Relaxed structures: amorphous SiO2/HfO2 with an oxide layer of 50% Mo and 50% Sr

Each slab has the added oxide between SiO2 below and HfO2 above. Learned potentials melted, quenched and relaxed it. DFT then relaxed only its middle, for up to 12 steps.

A slab (Hf24Mo4O112Si24Sr4), relaxed in r2SCAN:
168
Lattice="10.5 0 0 0 10.5 0 0 0 30" pbc="T T F"
O 3.78 10.468 5.136
O 1.109 0.936 5.215
O 9.047 0.356 5.426
O 6.567 9.819 5.395
O 8.426 7.992 5.553
Si 2.573 0.771 5.896
Si 8.095 9.594 5.927
Si 10.237 1.318 6.05
O 10.096 2.97 6.06
O 6.473 6.124 6.052
Si 5.128 10.182 6.06
O 3.135 2.263 6.234
O 8.878 5.301 6.299
Si 7.968 6.648 6.409
O 5.051 3.951 6.58
O 5.435 1.147 6.742
O 4.681 8.892 6.946
Si 4.541 2.48 7.03
Si 9.962 4.317 7.022
Si 5.628 5.337 7.203
O 0.673 5.413 7.302
O 2.347 10.496 7.331
O 8.275 9.634 7.54
O 10.433 0.871 7.605
O 2.32 7.533 7.72
O 4.578 6.407 7.81
O 7.896 7.128 7.978
Si 3.906 7.888 7.959
Si 0.96 6.769 8.196
O 10.276 7.886 8.183
Si 1.273 0.52 8.436
O 6.603 4.826 8.401
O 9.624 3.639 8.469
Si 8.754 8.41 8.492
O 4.354 2.448 8.637
O 1.766 1.955 8.994
O 2.724 4.345 9.439
O 4.155 8.364 9.449
Si 3.056 2.736 9.621
O 1.176 9.988 9.693
O 1.266 6.428 9.772
Si 9.267 3.438 10.037
Si 6.777 4.876 9.976
O 8.268 8.698 9.996
O 7.663 3.526 10.258
O 5.274 0.134 10.398
Si 2.324 5.457 10.52
O 7.372 6.276 10.508
Si 4.612 9.27 10.697
O 9.769 2.077 10.81
O 5.417 4.546 10.766
O 9.784 4.71 10.904
Si 7.387 7.804 11.043
O 3.33 2.392 11.114
O 3.575 6.215 11.258
Si 1.565 9.8 11.276
O 5.903 8.376 11.424
Sr 5.558 2.082 11.52
O 3.13 9.404 11.525
O 0.548 8.607 11.848
O 1.669 4.805 11.854
O 1.153 0.705 12.044
Si 4.72 5.36 12.015
Si 10.433 1.742 12.274
Si 0.14 4.796 12.266
O 8.376 7.892 12.37
O 5.871 6.144 12.829
Si 9.973 7.841 12.794
O 10.449 3.284 13.01
O 10.312 6.237 13.013
O 6.909 3.237 13.218
O 4.432 4.268 13.185
O 9.528 0.926 13.392
Mo 6.138 4.542 14.211
O 9.957 8.741 14.199
Sr 6.527 7.877 14.325
O 7.697 5.327 14.454
Si 9.261 10.24 14.556
O 7.681 10.128 14.672
Sr 8.563 2.764 14.928
O 5.375 5.864 15.514
O 6.06 3.264 15.617
O 5.424 9.673 15.908
O 9.914 0.217 15.974
O 7.781 8.356 16.614
O 9.439 6.004 16.763
O 2.406 8.435 16.836
Sr 10.376 8.295 16.874
Mo 6.806 9.801 16.903
O 7.443 1.108 16.997
O 9.504 3.141 17.148
Hf 5.825 2.486 17.472
Hf 5.54 5.721 17.48
O 4.406 1.191 17.657
O 7.271 4.576 17.721
O 5.11 7.766 17.655
O 4.567 4.016 17.903
Hf 9.565 1.135 18.018
Mo 9.234 4.784 17.962
O 3.328 6.109 18.181
Mo 3.348 7.892 18.174
O 0.432 4.9 18.678
O 6.468 9.734 18.683
O 0.778 1.503 18.823
O 9.53 9.649 18.753
O 4.019 9.354 19.44
O 8.566 1.919 19.465
O 5.789 2.215 19.53
O 1.956 7.977 19.546
Hf 4.058 1.029 19.62
O 5.659 5.811 19.563
O 8.805 5.599 19.659
Hf 3.923 4.516 19.885
O 2.949 2.686 20.046
O 2.43 5.522 20.594
Hf 0.499 5.578 20.616
Hf 6.083 9.08 20.63
Hf 1.08 1.907 20.716
Hf 9.241 9.183 20.665
O 7.57 7.726 20.787
O 2.47 0.298 20.878
Hf 7.204 1.961 20.912
Hf 7.071 5.547 20.91
O 7.678 10.386 21.025
Hf 2.78 8.873 21.121
O 10.33 0.314 21.312
O 5.156 0.363 21.271
O 0.151 3.722 21.251
O 7.785 3.789 21.29
O 10.326 7.465 21.268
O 4.596 7.788 21.328
O 5.107 4.096 21.377
O 1.12 2.131 22.933
O 6.373 2.131 22.939
O 1.123 5.627 22.931
O 6.372 5.633 22.939
O 1.122 9.128 22.933
O 6.375 9.128 22.937
O 3.847 2.134 23.135
O 9.093 2.132 23.127
O 3.845 5.635 23.133
O 9.095 5.635 23.126
O 3.845 9.136 23.135
O 9.097 9.132 23.127
Hf 4.961 0.384 23.426
Hf 10.21 0.384 23.415
Hf 4.961 3.885 23.424
Hf 10.209 3.883 23.413
Hf 4.959 7.386 23.425
Hf 10.211 7.383 23.414
Hf 2.374 2.132 24.519
Hf 7.627 2.131 24.521
Hf 2.373 5.631 24.519
Hf 7.628 5.633 24.52
Hf 2.372 9.132 24.521
Hf 7.629 9.129 24.521
O 1.081 0.382 24.888
O 6.335 0.382 24.896
O 8.776 0.382 24.942
O 1.08 3.883 24.887
O 3.521 3.883 24.947
O 6.333 3.885 24.896
O 8.774 3.883 24.939
O 1.079 7.383 24.888
O 3.519 7.383 24.948
O 6.333 7.387 24.895
O 8.776 7.381 24.944
O 3.521 0.384 24.95

A slab (Hf24Mo4O112Si24Sr4), relaxed in r2SCAN:
168
Lattice="10.5 0 0 0 10.5 0 0 0 30" pbc="T T F"
O 2.121 7.28 5.246
O 0.8 4.905 5.262
O 0.813 2.128 5.608
O 10.127 7.461 5.617
O 3.674 9.359 5.551
O 4.831 1.484 5.656
O 3.021 3.514 5.723
Si 0.868 6.426 5.83
O 6.137 9.443 5.887
Si 1.425 3.586 6.011
O 0.05 10.174 6.02
Si 4.831 10.38 6.13
Si 3.241 7.932 6.218
Si 4.372 2.923 6.411
O 5.405 4.219 6.396
O 4.287 6.705 6.402
O 6.742 6.724 6.639
Si 9.913 8.779 6.571
Si 0.687 0.964 6.757
O 8.355 8.876 6.801
Si 6.857 8.357 6.883
Si 5.452 5.758 7.009
O 1.055 6.288 7.448
O 2.126 0.716 7.5
O 1.073 3.748 7.586
O 2.691 8.242 7.735
O 4.603 10.493 7.722
O 10.264 1.556 7.981
O 4.023 2.496 7.954
O 0.096 8.623 8.033
Si 1.317 7.613 8.338
Si 3.498 0.993 8.352
O 6.269 8.581 8.368
O 5.309 5.519 8.616
Si 0.381 2.865 8.74
O 9.676 3.621 9.568
O 1.558 2.704 9.84
O 3.261 0.688 9.895
O 1.351 7.185 9.858
Si 6.614 8.397 9.965
Si 5.629 5.675 10.176
O 6.787 6.805 10.295
O 7.979 9.102 10.539
O 4.271 6.284 10.767
O 5.373 8.982 10.835
O 5.313 1.835 10.94
O 6.044 4.305 10.946
Si 9.252 3.545 11.145
O 8.002 2.467 11.224
Si 3.842 1.227 11.281
Si 1.698 3.293 11.344
Si 0.924 7.446 11.38
O 10.472 8.743 11.437
O 2.292 4.778 11.478
Si 6.426 2.853 11.568
O 0.167 3.225 11.942
O 8.584 4.845 11.853
Si 8.91 8.92 11.871
O 2.901 2.373 12.004
Si 3.232 6.025 11.959
O 0.117 6.244 12.036
O 2.331 7.375 12.166
O 3.874 0.023 12.348
Si 5.066 9.402 12.378
O 0.841 0.567 12.48
O 8.468 7.525 12.645
Si 9.207 6.039 12.78
O 8.86 10.104 12.981
O 6.308 10.153 13.012
O 6.362 2.551 13.167
O 4.07 5.633 13.271
O 4.598 8.171 13.309
Hf 7.544 0.934 13.825
Mo 0.418 0.74 14.103
O 9.381 1.832 14.346
O 9.271 5.743 14.336
Sr 4.004 2.744 14.486
O 1.92 4.836 14.62
Mo 5.065 6.778 14.585
O 1.869 1.481 14.775
O 5.778 5.136 14.889
O 6.484 7.64 15.042
O 0.397 9.644 14.955
Sr 8.941 8.027 15.385
O 7.252 0.139 15.622
O 4.536 0.459 15.948
Sr 9.351 3.934 15.948
O 3.904 6.987 15.928
O 6.242 2.444 16.013
Sr 2.64 9.523 16.174
Mo 2.167 5.236 16.285
Si 5.995 0.824 16.459
O 3.821 4.312 16.563
O 1.123 6.81 16.605
Hf 5.918 4.385 16.811
O 0.297 1.672 16.877
O 7.528 5.611 16.899
O 1.035 4.141 17.006
O 6.288 0.479 18.081
O 9.259 8.07 18.182
O 1.983 0.412 18.338
O 6.425 3.191 18.384
O 5.832 8.095 18.394
O 2.583 8.338 18.373
Mo 0.476 1.418 18.545
O 9.26 2.876 18.535
O 5.562 5.552 18.505
O 9.503 5.617 18.514
O 9.353 0.365 18.607
O 2.466 5.699 18.558
Hf 7.589 6.804 18.605
Hf 0.614 6.859 18.642
Hf 4.117 7.036 18.898
Hf 7.682 1.732 19.035
O 1.045 2.901 19.544
O 4.085 3.151 19.925
Hf 5.835 9.55 19.919
Hf 2.503 4.271 20.041
Hf 9.316 4.304 19.996
Hf 9.348 9.334 19.984
Hf 2.445 9.646 19.995
Hf 5.777 4.152 20.054
O 0.612 8.296 20.064
O 7.607 8.313 20.16
O 7.63 5.578 20.295
O 4.142 0.269 20.4
O 0.616 5.476 20.436
O 4.167 8.323 20.376
O 0.601 0.328 20.457
O 7.527 0.31 20.475
O 7.605 3.045 20.548
O 4.113 5.657 20.521
O 2.367 4.431 22.107
O 5.864 4.433 22.109
O 9.366 4.427 22.111
O 2.366 9.679 22.123
O 5.865 9.68 22.123
O 9.365 9.676 22.122
O 2.367 1.705 22.31
O 5.869 1.705 22.313
O 9.367 1.7 22.315
O 2.366 6.957 22.308
O 5.871 6.957 22.313
O 9.368 6.955 22.309
Hf 0.618 0.59 22.606
Hf 4.117 0.592 22.606
Hf 7.616 0.59 22.608
Hf 0.617 5.842 22.593
Hf 4.117 5.845 22.593
Hf 7.619 5.843 22.596
Hf 2.368 3.181 23.692
Hf 5.867 3.181 23.694
Hf 9.368 3.176 23.695
Hf 2.367 8.424 23.702
Hf 5.869 8.426 23.704
Hf 9.369 8.423 23.702
O 0.618 2.033 24.125
O 4.118 2.034 24.123
O 7.617 2.031 24.128
O 0.62 4.471 24.064
O 4.114 4.473 24.064
O 7.613 4.47 24.066
O 0.617 7.277 24.124
O 4.117 7.278 24.122
O 7.623 7.276 24.127
O 0.617 9.718 24.078
O 4.116 9.718 24.078
O 7.612 9.717 24.08

A slab (Hf24Mo4O112Si24Sr4), relaxed in r2SCAN:
168
Lattice="10.5 0 0 0 10.5 0 0 0 30" pbc="T T F"
O 8.537 1.519 5.293
O 7.627 9.33 5.329
O 7.318 6.586 5.394
O 9.685 7.836 5.525
O 0.241 3.421 5.635
O 8.149 4.062 5.567
O 1.026 5.926 5.799
O 5.529 4.662 5.939
Si 7.677 0.293 6.023
Si 9.214 2.897 5.952
Si 8.112 7.9 5.959
Si 7.079 5.138 6.129
O 2.837 4.144 6.187
Si 1.261 4.443 6.436
Si 0.442 7.311 6.377
O 6.146 0.677 6.457
O 1.574 8.473 6.643
Si 4.309 4.074 6.865
O 4.557 2.524 7.177
O 8.451 0.153 7.441
O 9.367 2.627 7.549
O 7.882 7.853 7.58
O 7.405 5.312 7.721
Si 5.653 1.527 7.776
O 10.353 6.924 7.828
O 3.285 7.091 7.941
Si 2.449 8.462 8.027
O 0.984 4.418 8.056
Si 8.473 1.536 8.309
O 4.376 4.827 8.3
O 7.002 2.208 8.379
O 3.362 9.729 8.375
Si 7.291 6.694 8.569
O 5.745 7.101 8.717
Si 4.351 6.326 8.876
O 5.099 0.862 9.123
O 1.527 8.317 9.322
Si 0.127 7.526 9.355
Si 3.834 0.029 9.675
Si 0.881 4.636 9.665
O 8.771 0.856 9.758
O 9.696 8.762 9.863
O 0.329 6.109 10.121
O 7.784 6.461 10.095
O 2.631 0.996 10.209
O 10.34 3.537 10.296
O 2.308 4.295 10.333
O 3.999 6.242 10.424
Si 8.68 9.857 10.525
O 7.292 9.011 10.568
Sr 6.762 3.509 10.939
O 4.279 9.54 10.872
Si 3.461 4.971 11.304
Si 7.516 7.554 11.398
Si 2.065 0.756 11.726
O 4.598 3.92 11.697
Si 10.453 3.06 11.856
O 1.875 9.631 11.978
O 8.894 10.448 12.044
O 0.866 1.726 12.052
O 8.935 2.639 12.23
O 6.132 7.127 12.168
O 8.774 7.603 12.322
Si 3.504 9.552 12.317
O 6.656 1.637 12.462
O 2.707 5.652 12.552
O 3.42 0.72 12.717
Si 8.169 1.254 12.748
O 0.521 4.215 12.772
O 4.106 8.489 13.291
Si 1.754 4.888 13.622
Si 5.62 7.875 13.566
Sr 4.717 2.458 14.043
O 6.616 8.985 14.022
O 8.603 0.967 14.307
Sr 8.889 8.828 14.333
O 2.6 3.826 14.449
O 1.004 6.094 14.454
O 5.298 6.732 14.716
O 9.492 3.553 15.281
O 6.767 2.822 15.53
O 8.859 6.477 15.486
Mo 8.422 2.3 15.686
O 2.5 9.639 15.865
Mo 0.013 6.453 15.978
O 2.918 6.586 16.231
O 3.779 1.523 16.265
Mo 4.592 6.714 16.462
O 0.196 8.095 16.555
Sr 2.6 3.764 16.836
O 5.154 5.087 16.99
O 5.184 8.326 16.99
Mo 2.705 0.308 17.06
O 0.397 5.151 17.134
O 1.25 1.403 17.179
O 8.862 1.578 17.215
O 4.051 0.038 18.516
O 1.723 9.838 18.637
O 4.162 6.729 18.702
O 4.109 3.238 18.802
O 9.427 6.815 18.824
Hf 10.444 1.703 18.922
O 6.617 3.262 18.894
O 1.402 3.414 18.934
O 9.415 3.451 18.862
O 6.635 6.79 18.91
O 6.586 10.315 18.922
O 9.623 10.254 18.889
O 1.441 6.788 18.993
Hf 5.459 8.51 19.078
Hf 5.407 1.587 19.246
Hf 5.385 5.001 19.162
Hf 0.145 8.485 19.168
Hf 0.11 5.113 19.282
Hf 8.091 10.285 20.35
Hf 2.762 3.265 20.401
Hf 8.023 3.343 20.378
Hf 2.828 6.798 20.375
Hf 8.038 6.821 20.378
O 3.954 8.609 20.432
Hf 2.734 10.285 20.36
O 9.112 1.584 20.512
O 1.356 1.445 20.618
O 3.92 5.027 20.579
O 9.185 8.539 20.644
O 3.94 1.49 20.651
O 9.151 5.095 20.718
O 6.627 5.034 20.814
O 6.66 8.544 20.8
O 6.63 1.562 20.85
O 1.419 5.044 20.889
O 1.391 8.598 20.853
O 2.535 3.288 22.509
O 7.783 3.292 22.488
O 2.534 6.792 22.512
O 7.781 6.796 22.491
O 2.535 10.294 22.511
O 7.78 10.303 22.487
O 0.008 3.289 22.697
O 5.254 3.295 22.692
O 0.008 6.793 22.699
O 5.251 6.796 22.689
O 0.007 10.292 22.695
O 5.251 10.296 22.69
Hf 1.126 1.541 22.991
Hf 6.371 1.546 22.971
Hf 1.123 5.041 22.994
Hf 6.369 5.046 22.972
Hf 1.124 8.544 22.994
Hf 6.368 8.547 22.97
Hf 3.79 3.292 24.091
Hf 9.031 3.29 24.077
Hf 3.79 6.793 24.091
Hf 9.031 6.794 24.078
Hf 3.79 10.293 24.092
Hf 9.031 10.294 24.076
O 7.739 1.55 24.448
O 7.738 5.048 24.445
O 7.738 8.553 24.441
O 2.495 1.545 24.468
O 4.939 1.542 24.509
O 10.181 1.54 24.51
O 2.493 5.043 24.468
O 4.937 5.045 24.506
O 10.177 5.04 24.509
O 2.494 8.545 24.468
O 4.938 8.543 24.508
O 10.178 8.544 24.511

A slab (Hf24Mo4O112Si24Sr4), relaxed in r2SCAN:
168
Lattice="10.5 0 0 0 10.5 0 0 0 30" pbc="T T F"
O 0.289 7.352 5.282
O 8.168 8.371 5.28
O 7.539 0.433 5.44
O 5.524 9.154 5.412
O 8.546 5.795 5.489
O 2.95 8.216 5.487
O 7.878 3.098 5.816
Si 9.219 7.242 5.815
Si 7.068 9.426 5.882
O 3.415 0.221 6.142
Si 4.06 9.236 6.141
O 9.895 1.526 6.209
O 10.325 4.081 6.187
Si 1.636 7.568 6.208
Si 8.265 1.59 6.317
O 1.94 2.366 6.335
Si 8.732 4.411 6.308
Si 0.412 2.685 6.752
O 2.099 6.208 6.981
Si 2.875 1.327 7.186
O 9.375 7.399 7.432
O 1.203 8.597 7.398
O 7.112 9.356 7.514
O 4.313 8.902 7.692
O 4.19 2.051 7.832
O 7.849 1.303 7.896
O 8.316 4.594 7.852
O 9.588 9.929 8.146
Si 10.303 8.498 8.195
O 1.874 0.763 8.376
O 0.317 2.795 8.38
O 5.764 4.244 8.381
O 3.12 4.274 8.406
Si 2.657 5.803 8.456
Si 8.041 10.284 8.481
Si 4.426 3.384 8.735
O 3.954 6.67 8.911
Si 7.228 4.503 9.026
Si 4.223 8.248 9.15
Si 1.018 1.747 9.402
O 1.435 5.905 9.525
O 7.362 5.977 9.707
O 10.487 8.071 9.731
O 5.57 8.457 10.021
O 2.97 8.863 9.972
O 7.626 10.078 10.009
O 4.593 2.997 10.268
O 7.522 3.471 10.266
O 0.009 0.942 10.376
O 1.92 2.626 10.431
Si 0.588 6.801 10.561
Si 6.821 8.99 10.887
Si 8.108 6.292 11.096
O 9.734 6.103 11.172
O 7.758 7.811 11.442
Si 2.442 8.786 11.509
O 1.573 7.422 11.697
O 4.411 0.855 11.791
Si 4.578 2.47 11.762
Si 7.425 3.574 11.908
O 1.578 10.054 11.928
Si 0.246 0.519 11.959
Si 1.751 3.096 11.993
O 7.556 5.224 12.213
O 1.093 4.465 12.33
O 6.334 9.719 12.255
O 5.984 2.944 12.416
O 3.797 8.852 12.413
O 3.303 2.993 12.607
O 0.958 1.836 12.747
Si 4.814 10.07 12.691
O 9.506 10.438 12.692
O 8.533 2.903 12.804
Sr 9.798 4.762 13.737
Sr 7.793 0.799 14
O 4.845 0.015 14.244
Sr 2.647 1.154 14.613
O 3.791 8.164 15.027
O 1.281 9.743 15.091
O 6.818 9.068 15.305
O 2.716 3.471 15.389
O 9.488 0.614 15.789
O 9.474 8.214 15.815
Mo 5.002 9.045 15.806
O 7.298 2.585 15.957
O 0.166 4.228 15.993
O 5.461 4.675 16.245
Mo 10.421 9.709 16.166
Mo 1.592 3.529 16.691
Hf 7.678 7.946 16.905
Mo 6.16 3.317 17.031
O 5.56 7.745 16.957
O 4.376 10.251 17.013
O 1.325 1.81 17.068
O 8.241 6.047 17.066
O 4.729 2.267 17.243
O 0.679 9.739 17.83
O 8.346 9.563 17.887
O 2.308 4.61 18.03
Sr 4.681 5.974 18.367
O 6.7 4.323 18.603
Hf 4.679 0.779 18.827
O 6.603 1.852 18.867
O 10.051 4.362 18.937
O 6.983 7.239 18.927
Hf 8.358 5.635 19.011
O 10.017 6.982 19.047
O 2.627 7.078 18.991
O 2.936 1.928 19.058
Hf 1.354 0.579 19.208
O 9.901 1.432 19.188
Hf 8.062 0.435 19.288
Hf 1.124 5.728 19.337
O 3.251 9.972 19.508
O 6.081 9.955 19.583
O 4.677 4.266 20.359
Hf 9.935 3.02 20.518
Hf 6.459 3.171 20.512
Hf 2.824 8.302 20.503
O 0.99 9.501 20.491
Hf 3.07 3.122 20.64
Hf 9.94 8.234 20.627
Hf 6.605 8.286 20.559
O 8.191 4.234 20.655
O 1.377 4.274 20.698
O 8.39 9.512 20.669
O 4.724 7.484 20.875
O 1.223 1.737 21.014
O 4.778 1.733 20.953
O 8.143 1.75 21.033
O 8.259 6.945 21.062
O 1.176 6.97 21.075
O 2.977 2.912 22.683
O 6.473 2.909 22.682
O 9.976 2.907 22.682
O 2.969 8.16 22.678
O 6.476 8.157 22.68
O 9.978 8.157 22.68
O 2.976 0.386 22.874
O 6.475 0.382 22.872
O 9.976 0.381 22.871
O 2.974 5.634 22.873
O 6.476 5.632 22.873
O 9.976 5.629 22.869
Hf 1.226 1.502 23.165
Hf 4.726 1.502 23.166
Hf 8.226 1.499 23.164
Hf 4.725 6.749 23.161
Hf 8.227 6.749 23.162
Hf 1.224 6.751 23.162
Hf 2.975 4.166 24.266
Hf 6.475 4.164 24.265
Hf 9.976 4.165 24.264
Hf 2.974 9.414 24.262
Hf 6.475 9.415 24.262
Hf 9.976 9.414 24.263
O 1.226 2.874 24.637
O 4.726 2.875 24.638
O 8.225 2.873 24.634
O 1.225 8.123 24.636
O 4.721 8.124 24.629
O 8.227 8.123 24.632
O 1.224 0.065 24.692
O 4.726 0.064 24.691
O 8.224 0.064 24.691
O 1.223 5.316 24.691
O 4.725 5.316 24.691
O 8.227 5.315 24.692

A slab (Hf24Mo4O112Si24Sr4), relaxed in r2SCAN:
168
Lattice="10.5 0 0 0 10.5 0 0 0 30" pbc="T T F"
O 8.62 4.161 5.245
O 5.714 4.137 5.437
O 0.747 5.16 5.403
O 2.702 7.331 5.53
O 5.277 7.773 5.717
O 3.892 2.138 5.865
Si 7.195 4.681 5.915
O 7.341 6.293 5.854
O 3.81 9.864 6.042
Si 10.064 4.243 6.064
Si 2.022 5.938 6.12
O 3.202 4.806 6.153
Si 4.367 3.67 6.288
Si 3.845 8.242 6.285
O 0.061 2.708 6.414
O 7.486 8.92 6.503
Si 6.628 7.547 6.571
O 9.301 0.423 6.683
Si 3.911 0.792 6.823
Si 8.727 9.537 7.334
O 9.757 8.275 7.416
Si 9.943 1.676 7.538
O 7.202 4.192 7.453
O 9.688 4.899 7.516
O 1.394 6.51 7.502
O 2.667 0.768 7.833
O 5.21 1.019 7.819
O 4.679 3.568 7.877
O 3.847 7.892 7.889
O 6.277 7.185 8.137
Si 0.535 7.675 8.223
Si 8.517 4.153 8.373
O 8.979 2.593 8.489
O 1.433 8.998 8.467
O 0.371 0.977 8.669
Si 5.148 2.332 8.805
O 8.257 10.079 8.785
Si 1.675 0.043 8.87
Si 4.896 7.31 8.995
O 6.526 2.654 9.589
O 8.255 5.072 9.625
O 10.489 7.097 9.632
O 4.11 6.065 9.745
O 4.038 2.235 9.971
O 2.321 0.077 10.316
O 5.432 8.113 10.302
Si 8.4 10.114 10.42
O 9.935 10.025 10.927
O 1.754 5.785 11.026
O 7.741 0.951 11.084
Si 6.989 2.375 11.13
Si 0.363 6.603 11.127
O 7.756 8.79 11.108
Si 8.229 5.149 11.214
Si 3.361 5.749 11.18
Si 4.116 2.668 11.529
Si 6.54 7.818 11.468
O 7.058 6.24 11.604
O 7.857 3.638 11.688
O 3.803 4.257 11.697
O 9.688 5.624 11.704
Si 2.686 0.139 11.877
O 5.642 2.384 12.047
O 0.444 7.881 12.101
O 3.837 9.555 12.165
O 3.12 1.654 12.285
O 3.755 6.816 12.331
Si 0.034 9.43 12.334
O 1.373 10.238 12.684
O 5.843 8.087 12.91
Si 4.195 8.246 13.059
O 9.519 9.683 13.56
O 8.422 7.031 14.247
Sr 6.228 5.562 14.273
O 8.515 4.338 14.411
O 3.649 8.333 14.527
O 0.633 5.998 14.638
O 0.511 0.811 14.809
O 7.958 1.097 14.877
Mo 9.419 5.789 14.948
O 2.852 2.712 14.964
Mo 9.259 0.063 15.247
Mo 1.393 2.131 15.709
O 0.335 3.499 15.795
O 5.614 9.35 15.867
O 8.702 9.068 16.044
O 5.971 4.154 16.24
O 6.412 6.739 16.315
Mo 3.994 8.652 16.541
O 2.829 10.048 16.464
O 3.765 6.893 16.605
Sr 8.286 3.079 16.651
O 9.225 5.738 16.744
Sr 4.509 2.379 16.913
O 9.633 0.853 16.951
Sr 1.702 5.462 16.985
Hf 7.029 8.442 17.035
O 1.991 1.824 17.349
Hf 5.912 5.448 17.767
O 5.269 8.843 18.141
O 6.647 1.896 18.215
O 4.046 4.456 18.232
O 2.953 8.52 18.323
O 0.001 3.999 18.462
O 7.48 4.442 18.585
O 0.516 6.583 18.647
O 7.574 7.08 18.588
O 0.431 9.283 18.648
Hf 2.205 10.455 18.572
O 7.705 9.726 18.651
O 4.009 0.74 18.823
Hf 9.562 0.23 18.992
Hf 9.27 5.604 18.957
Hf 5.89 0.356 19.211
O 0.865 1.182 19.544
O 5.058 6.53 19.501
O 8.984 1.909 19.876
Hf 4.045 8.172 20.037
Hf 0.351 3.044 20.146
Hf 3.847 4.97 20.145
Hf 0.807 7.847 20.131
Hf 7.248 2.981 20.165
Hf 7.766 8.256 20.261
O 2.61 6.732 20.393
O 9.36 7.015 20.472
O 2.107 4.049 20.597
O 5.84 9.186 20.636
O 2.322 9.413 20.557
O 6.127 1.45 20.735
O 5.687 4.258 20.688
O 9.194 4.307 20.665
O 9.238 9.577 20.68
O 0.508 2.974 22.32
O 4.006 2.979 22.317
O 7.515 2.974 22.319
O 0.511 8.223 22.327
O 4.01 8.228 22.325
O 7.519 8.223 22.328
O 7.511 0.25 22.521
O 0.507 0.251 22.523
O 4.008 0.253 22.517
O 0.509 5.502 22.52
O 4.011 5.506 22.512
O 7.511 5.503 22.517
Hf 2.26 4.391 22.801
Hf 5.76 4.392 22.8
Hf 9.261 4.389 22.805
Hf 2.257 9.64 22.81
Hf 5.758 9.64 22.809
Hf 9.26 9.637 22.814
Hf 0.508 1.729 23.907
Hf 4.007 1.729 23.901
Hf 7.509 1.726 23.906
Hf 0.511 6.974 23.912
Hf 4.012 6.976 23.907
Hf 7.513 6.973 23.911
O 2.259 0.583 24.332
O 5.756 0.583 24.33
O 9.257 0.581 24.336
O 2.257 3.024 24.276
O 5.757 3.023 24.271
O 9.258 3.022 24.281
O 2.264 5.829 24.329
O 5.761 5.829 24.328
O 9.26 5.827 24.333
O 2.259 8.272 24.284
O 5.762 8.271 24.281
O 9.264 8.27 24.29
